Relaxed structures: P63/mmc Zr(0001) on I-4 Cu2ZnSnSe4(100)

14 cells of Zr(0001) on 2 of Cu2ZnSnSe4(100), with [1-100] along [010]; the film is strained by +1.3% and +0.0% in the plane and −0.4% along its normal. The learned potential PET-MAD placed the film on the substrate, for up to three pairs of terminations. DFT then relaxed up to 6 Å on each side of the interface, with the rest of the substrate held and the rest of the film rigid, and the same atoms of each slab alone.

The interface (Cu32Se64Sn16Zn16Zr70), relaxed in r2SCAN+rVV10:
198
Lattice="5.6784 0 0 0 22.6609 0 0 0 48" pbc="T T F"
Se 0.955 10.595 6.963
Se 0.955 21.925 6.963
Se 4.841 0.908 7.09
Se 4.841 12.239 7.09
Sn 0.591 3.031 8.173
Sn 0.591 14.362 8.173
Zn 2.81 0.097 8.475
Zn 2.81 11.428 8.475
Cu 0.47 9.152 8.693
Cu 0.47 20.483 8.693
Cu 2.75 5.533 9.336
Cu 2.75 16.863 9.336
Se 1.232 7.155 9.758
Se 4.255 9.961 9.845
Se 1.232 18.486 9.758
Se 4.255 21.292 9.845
Se 4.369 4.069 9.869
Se 4.369 15.399 9.869
Se 1.506 1.418 10.043
Se 1.506 12.749 10.043
Cu 2.875 2.86 11.334
Zn 5.605 5.606 11.288
Sn 2.828 8.493 11.345
Cu 5.67 11.322 11.258
Cu 2.875 14.19 11.334
Zn 5.605 16.936 11.288
Sn 2.828 19.824 11.345
Cu 5.67 22.653 11.258
Se 4.205 1.359 12.637
Se 4.205 12.689 12.637
Se 1.518 4.307 12.682
Se 1.518 15.637 12.682
Se 4.312 7.024 12.833
Se 1.321 9.972 12.788
Se 4.312 18.354 12.833
Se 1.321 21.302 12.788
Zn 2.839 0 14.155
Sn 0 2.833 14.155
Cu 2.839 5.665 14.155
Cu 0 8.498 14.155
Zn 2.839 11.331 14.155
Sn 0 14.163 14.155
Cu 2.839 16.996 14.155
Cu 0 19.828 14.155
Se 1.366 7.024 15.476
Se 4.357 9.972 15.521
Se 1.366 18.354 15.476
Se 4.357 21.302 15.521
Se 4.161 4.307 15.628
Se 4.161 15.637 15.628
Se 1.473 1.359 15.672
Se 1.473 12.689 15.672
Cu 0 0 16.994
Cu 2.839 2.833 16.994
Zn 0 5.665 16.994
Sn 2.839 8.498 16.994
Cu 0 11.331 16.994
Cu 2.839 14.163 16.994
Zn 0 16.996 16.994
Sn 2.839 19.828 16.994
Se 4.205 1.359 18.316
Se 4.205 12.689 18.316
Se 1.518 4.307 18.36
Se 1.518 15.637 18.36
Se 4.312 7.024 18.512
Se 1.321 9.972 18.467
Se 4.312 18.354 18.512
Se 1.321 21.302 18.467
Zn 2.839 0 19.833
Sn 0 2.833 19.833
Cu 2.839 5.665 19.833
Cu 0 8.498 19.833
Zn 2.839 11.331 19.833
Sn 0 14.163 19.833
Cu 2.839 16.996 19.833
Cu 0 19.828 19.833
Se 1.366 7.024 21.155
Se 4.357 9.972 21.2
Se 1.366 18.354 21.155
Se 4.357 21.302 21.2
Se 4.161 4.307 21.306
Se 4.161 15.637 21.306
Se 1.473 1.359 21.351
Se 1.473 12.689 21.351
Cu 0 0 22.672
Cu 2.839 2.833 22.672
Zn 0 5.665 22.672
Sn 2.839 8.498 22.672
Cu 0 11.331 22.672
Cu 2.839 14.163 22.672
Zn 0 16.996 22.672
Sn 2.839 19.828 22.672
Se 4.205 1.359 23.994
Se 1.518 4.307 24.039
Se 4.205 12.689 23.994
Se 1.518 15.637 24.039
Se 1.246 21.314 24.139
Se 4.326 7.027 24.237
Se 1.374 10.011 24.16
Se 4.394 18.443 24.189
Zn 3.221 11.023 25.329
Zn 2.709 0.149 25.382
Cu 3.057 16.851 25.353
Sn 0.553 2.262 25.46
Cu 3.031 5.388 25.548
Cu 0.086 8.481 25.475
Sn 0.474 13.681 25.587
Cu 5.518 20.044 25.702
Se 1.511 18.426 26.458
Se 1.511 7.034 26.706
Se 4.301 15.297 26.754
Se 4.316 3.612 26.858
Se 4.743 10.142 26.941
Se 3.906 21.405 26.957
Zn 0.006 5.407 27.524
Zn 0.066 16.95 27.616
Sn 1.732 20.296 28.257
Cu 5.445 11.922 28.566
Se 2.294 11.981 28.753
Cu 4.443 2.226 28.913
Cu 5.107 22.18 28.867
Se 1.641 0.961 29.02
Sn 1.443 8.269 29.048
Cu 4.247 14.397 28.974
Se 4.655 18.609 29.13
Se 1.704 4.403 29.177
Se 4.271 6.782 29.197
Se 1.946 16.241 29.311
Zr 4.003 9.653 29.404
Zr 0.925 13.831 30.298
Zr 2.918 22.018 30.809
Zr 2.69 2.635 30.94
Zr 5.4 4.324 30.917
Zr 1.04 10.627 30.858
Zr 3.856 12.434 30.905
Zr 0.089 20.32 30.918
Zr 0.028 17.003 31.037
Zr 2.784 18.555 30.997
Zr 5.555 0.975 31.101
Zr 2.544 6.077 31.07
Zr 5.592 7.639 31.416
Zr 3.299 15.282 31.434
Zr 3.88 10.302 32.916
Zr 1.475 12.363 33.23
Zr 0.845 2.651 33.444
Zr 3.702 4.207 33.444
Zr 3.812 20.42 33.363
Zr 0.993 21.945 33.419
Zr 3.628 0.96 33.473
Zr 0.988 15.434 33.499
Zr 1.01 18.717 33.505
Zr 0.865 5.704 33.562
Zr 3.909 17.202 33.582
Zr 3.566 7.355 33.654
Zr 0.98 9.199 33.708
Zr 4.197 13.567 33.699
Zr 5.665 0.944 36.066
Zr 2.826 2.562 36.066
Zr 5.665 4.181 36.066
Zr 2.826 5.8 36.066
Zr 5.665 7.418 36.066
Zr 2.826 9.037 36.066
Zr 5.665 10.655 36.066
Zr 2.826 12.274 36.066
Zr 5.665 13.893 36.066
Zr 2.826 15.511 36.066
Zr 5.665 17.13 36.066
Zr 2.826 18.749 36.066
Zr 5.665 20.367 36.066
Zr 2.826 21.986 36.066
Zr 3.796 0.943 38.664
Zr 0.957 2.562 38.664
Zr 3.796 4.18 38.664
Zr 0.957 5.799 38.664
Zr 3.796 7.418 38.664
Zr 0.957 9.036 38.664
Zr 3.796 10.655 38.664
Zr 0.957 12.274 38.664
Zr 3.796 13.892 38.664
Zr 0.957 15.511 38.664
Zr 3.796 17.13 38.664
Zr 0.957 18.748 38.664
Zr 3.796 20.367 38.664
Zr 0.957 21.985 38.664
Zr 5.665 0.944 41.083
Zr 2.826 2.562 41.083
Zr 5.665 4.181 41.083
Zr 2.826 5.799 41.083
Zr 5.665 7.418 41.083
Zr 2.826 9.037 41.083
Zr 5.665 10.655 41.083
Zr 2.826 12.274 41.083
Zr 5.665 13.893 41.083
Zr 2.826 15.511 41.083
Zr 5.665 17.13 41.083
Zr 2.826 18.748 41.083
Zr 5.665 20.367 41.083
Zr 2.826 21.986 41.083

The strained slab of P63/mmc Zr(0001) alone (Zr70), relaxed in r2SCAN+rVV10:
70
Lattice="5.6784 0 0 0 22.6609 0 0 0 23.04" pbc="T T F"
Zr 0.117 0.987 6.511
Zr 2.956 2.605 6.511
Zr 0.117 4.224 6.511
Zr 2.956 5.843 6.511
Zr 0.117 7.461 6.511
Zr 2.956 9.08 6.511
Zr 0.117 10.698 6.511
Zr 2.956 12.317 6.511
Zr 0.117 13.936 6.511
Zr 2.956 15.554 6.511
Zr 0.117 17.173 6.511
Zr 2.956 18.792 6.511
Zr 0.117 20.41 6.511
Zr 2.956 22.029 6.511
Zr 3.931 0.987 8.908
Zr 1.092 2.605 8.908
Zr 3.931 4.224 8.908
Zr 1.092 5.843 8.908
Zr 3.931 7.461 8.908
Zr 1.092 9.08 8.908
Zr 3.931 10.699 8.908
Zr 1.092 12.317 8.908
Zr 3.931 13.936 8.908
Zr 1.092 15.555 8.908
Zr 3.931 17.173 8.908
Zr 1.092 18.792 8.908
Zr 3.931 20.41 8.908
Zr 1.092 22.029 8.908
Zr 0.108 0.986 11.516
Zr 2.947 2.604 11.516
Zr 0.108 4.223 11.516
Zr 2.947 5.842 11.516
Zr 0.108 7.46 11.516
Zr 2.947 9.079 11.516
Zr 0.108 10.697 11.516
Zr 2.947 12.316 11.516
Zr 0.108 13.935 11.516
Zr 2.947 15.553 11.516
Zr 0.108 17.172 11.516
Zr 2.947 18.791 11.516
Zr 0.108 20.409 11.516
Zr 2.947 22.028 11.516
Zr 3.917 0.985 14.114
Zr 1.078 2.604 14.114
Zr 3.917 4.222 14.114
Zr 1.078 5.841 14.114
Zr 3.917 7.46 14.114
Zr 1.078 9.078 14.114
Zr 3.917 10.697 14.114
Zr 1.078 12.316 14.114
Zr 3.917 13.934 14.114
Zr 1.078 15.553 14.114
Zr 3.917 17.172 14.114
Zr 1.078 18.79 14.114
Zr 3.917 20.409 14.114
Zr 1.078 22.027 14.114
Zr 0.107 0.986 16.533
Zr 2.947 2.604 16.533
Zr 0.107 4.223 16.533
Zr 2.947 5.841 16.533
Zr 0.107 7.46 16.533
Zr 2.947 9.079 16.533
Zr 0.107 10.697 16.533
Zr 2.947 12.316 16.533
Zr 0.107 13.935 16.533
Zr 2.947 15.553 16.533
Zr 0.107 17.172 16.533
Zr 2.947 18.791 16.533
Zr 0.107 20.409 16.533
Zr 2.947 22.028 16.533

The interface (Cu32Se64Sn16Zn16Zr70), relaxed in r2SCAN+rVV10:
198
Lattice="5.6784 0 0 0 22.6609 0 0 0 48" pbc="T T F"
Se 1.311 4.441 6.9
Se 1.311 15.772 6.9
Se 4.395 1.289 6.977
Se 4.395 12.619 6.977
Sn 0.035 2.936 8.363
Sn 0.035 14.267 8.363
Zn 3.072 0.709 8.748
Cu 2.566 5.009 8.69
Zn 3.072 12.04 8.748
Cu 2.566 16.339 8.69
Cu 0.001 8.505 9.599
Cu 0.001 19.835 9.599
Se 1.52 6.89 9.895
Se 4.139 10.083 9.94
Se 1.52 18.22 9.895
Se 4.139 21.414 9.94
Se 1.338 1.431 10.132
Se 4.228 4.235 10.1
Se 1.338 12.761 10.132
Se 4.228 15.566 10.1
Cu 2.819 2.809 11.433
Zn 5.675 5.664 11.44
Cu 5.63 11.252 11.434
Cu 2.819 14.14 11.433
Zn 5.675 16.994 11.44
Cu 5.63 22.582 11.434
Sn 2.82 8.485 11.475
Sn 2.82 19.815 11.475
Se 4.205 1.359 12.781
Se 1.518 4.307 12.826
Se 4.205 12.689 12.781
Se 1.518 15.637 12.826
Se 1.321 9.972 12.933
Se 1.321 21.302 12.933
Se 4.312 7.024 12.978
Se 4.312 18.354 12.978
Zn 2.839 0 14.299
Sn 0 2.833 14.299
Cu 2.839 5.665 14.299
Cu 0 8.498 14.299
Zn 2.839 11.331 14.299
Sn 0 14.163 14.299
Cu 2.839 16.996 14.299
Cu 0 19.828 14.299
Se 1.366 7.024 15.621
Se 1.366 18.354 15.621
Se 4.357 9.972 15.665
Se 4.357 21.302 15.665
Se 1.473 1.359 15.817
Se 4.161 4.307 15.772
Se 1.473 12.689 15.817
Se 4.161 15.637 15.772
Cu 0 0 17.138
Cu 2.839 2.833 17.138
Zn 0 5.665 17.138
Sn 2.839 8.498 17.138
Cu 0 11.331 17.138
Cu 2.839 14.163 17.138
Zn 0 16.996 17.138
Sn 2.839 19.828 17.138
Se 4.205 1.359 18.46
Se 1.518 4.307 18.505
Se 4.205 12.689 18.46
Se 1.518 15.637 18.505
Se 1.321 9.972 18.611
Se 1.321 21.302 18.611
Se 4.312 7.024 18.656
Se 4.312 18.354 18.656
Zn 2.839 0 19.978
Sn 0 2.833 19.978
Cu 2.839 5.665 19.978
Cu 0 8.498 19.978
Zn 2.839 11.331 19.978
Sn 0 14.163 19.978
Cu 2.839 16.996 19.978
Cu 0 19.828 19.978
Se 1.366 7.024 21.299
Se 4.357 9.972 21.344
Se 1.366 18.354 21.299
Se 4.357 21.302 21.344
Se 1.473 1.359 21.495
Se 4.161 4.307 21.451
Se 1.473 12.689 21.495
Se 4.161 15.637 21.451
Cu 0 0 22.817
Cu 2.839 2.833 22.817
Zn 0 5.665 22.817
Sn 2.839 8.498 22.817
Cu 0 11.331 22.817
Cu 2.839 14.163 22.817
Zn 0 16.996 22.817
Sn 2.839 19.828 22.817
Se 4.205 1.359 24.138
Se 4.205 12.689 24.138
Se 1.518 4.307 24.183
Se 1.518 15.637 24.183
Se 4.549 18.6 24.28
Se 1.441 21.443 24.324
Se 4.288 6.995 24.358
Se 1.298 9.936 24.383
Cu 2.981 17.162 25.237
Sn 5.676 2.82 25.585
Cu 2.767 5.732 25.746
Zn 2.875 11.362 25.691
Sn 5.634 14.171 25.666
Cu 0.086 8.279 25.785
Cu 0.083 20.187 25.835
Zn 2.939 0.06 25.869
Se 1.562 18.462 26.606
Se 4.061 15.844 26.906
Se 4.313 9.888 26.964
Se 4.148 4.218 27.056
Se 1.513 1.633 27.288
Se 1.366 6.909 27.291
Se 1.562 12.9 27.255
Se 4.436 21.481 27.32
Zn 0.452 16.533 27.913
Zn 0.38 4.822 28.467
Cu 2.348 15.043 28.558
Cu 5.516 0.564 28.709
Cu 2.722 3.202 28.799
Sn 2.49 9.811 28.841
Sn 2.712 17.903 28.865
Se 4.197 6.942 29.058
Cu 5.472 10.217 29.075
Se 4.282 13.123 29.078
Se 1.727 21.406 29.171
Se 5.432 18.617 29.343
Zr 1.344 6.892 30.064
Zr 1.219 13.051 30.134
Zr 4.293 21.238 30.121
Zr 4.018 5.001 30.821
Zr 4.159 1.848 30.857
Zr 1.125 16.373 30.882
Zr 1.221 3.637 30.99
Zr 3.882 14.877 30.994
Zr 1.249 0.423 31.113
Zr 4.017 11.515 31.136
Zr 4.092 8.429 31.166
Zr 1.393 19.693 31.155
Zr 1.272 9.995 31.337
Zr 3.988 18.07 31.46
Zr 2.896 6.621 33.315
Zr 0.142 14.757 33.339
Zr 3.19 0.267 33.354
Zr 3.098 3.451 33.437
Zr 0.126 5.242 33.365
Zr 2.844 13.202 33.359
Zr 0.134 21.305 33.416
Zr 0.225 1.996 33.518
Zr 0.245 8.268 33.549
Zr 0.169 11.699 33.532
Zr 3.006 16.337 33.613
Zr 0.415 18.04 33.622
Zr 3.072 19.88 33.614
Zr 3.13 9.965 33.692
Zr 1.184 0.273 36.06
Zr 4.023 1.892 36.06
Zr 1.184 3.511 36.06
Zr 4.023 5.129 36.06
Zr 1.184 6.748 36.06
Zr 4.023 8.367 36.06
Zr 1.184 9.985 36.06
Zr 4.023 11.604 36.06
Zr 1.184 13.222 36.06
Zr 4.023 14.841 36.06
Zr 1.184 16.46 36.06
Zr 4.023 18.078 36.06
Zr 1.184 19.697 36.06
Zr 4.023 21.316 36.06
Zr 3.052 0.273 38.658
Zr 0.213 1.891 38.658
Zr 3.052 3.51 38.658
Zr 0.213 5.129 38.658
Zr 3.052 6.747 38.658
Zr 0.213 8.366 38.658
Zr 3.052 9.985 38.658
Zr 0.213 11.603 38.658
Zr 3.052 13.222 38.658
Zr 0.213 14.841 38.658
Zr 3.052 16.459 38.658
Zr 0.213 18.078 38.658
Zr 3.052 19.696 38.658
Zr 0.213 21.315 38.658
Zr 1.184 0.273 41.077
Zr 4.023 1.892 41.077
Zr 1.184 3.51 41.077
Zr 4.023 5.129 41.077
Zr 1.184 6.748 41.077
Zr 4.023 8.366 41.077
Zr 1.184 9.985 41.077
Zr 4.023 11.604 41.077
Zr 1.184 13.222 41.077
Zr 4.023 14.841 41.077
Zr 1.184 16.459 41.077
Zr 4.023 18.078 41.077
Zr 1.184 19.697 41.077
Zr 4.023 21.315 41.077
